Relaxed structures from a DFT study of the gas-phase insertion MoH2Cp2 + SiH2 → MoH(SiH3)Cp2

They can include metastable forms and fragments. Learned potentials proposed many of the starting structures.

The reactants' complex (10 C, 14 H, 1 Mo and 1 Si atoms, singlet), relaxed in ωB97X-D3(BJ):
26
pbc="F F F"
Mo 0.009 -0.008 0.201
C 0.075 -1.849 -1.137
H 0.031 -1.779 -2.222
C -1.04 -2.019 -0.267
H -2.082 -2.051 -0.579
C -0.579 -2.076 1.073
H -1.204 -2.201 1.955
C 0.837 -1.928 1.063
H 1.489 -1.958 1.933
C 1.24 -1.805 -0.309
H 2.266 -1.726 -0.662
C 0.896 1.678 -1.04
H 0.828 1.701 -2.126
C 1.917 1.071 -0.245
H 2.798 0.561 -0.627
C 1.611 1.284 1.141
H 2.206 0.968 1.996
C 0.413 2.051 1.195
H -0.089 2.392 2.098
C -0.025 2.281 -0.135
H -0.941 2.794 -0.418
H -1.661 0.397 -0.106
H -0.838 0.155 1.617
Si -2.129 0.55 -1.819
H -2.749 1.836 -1.27
H -3.282 -0.318 -1.31
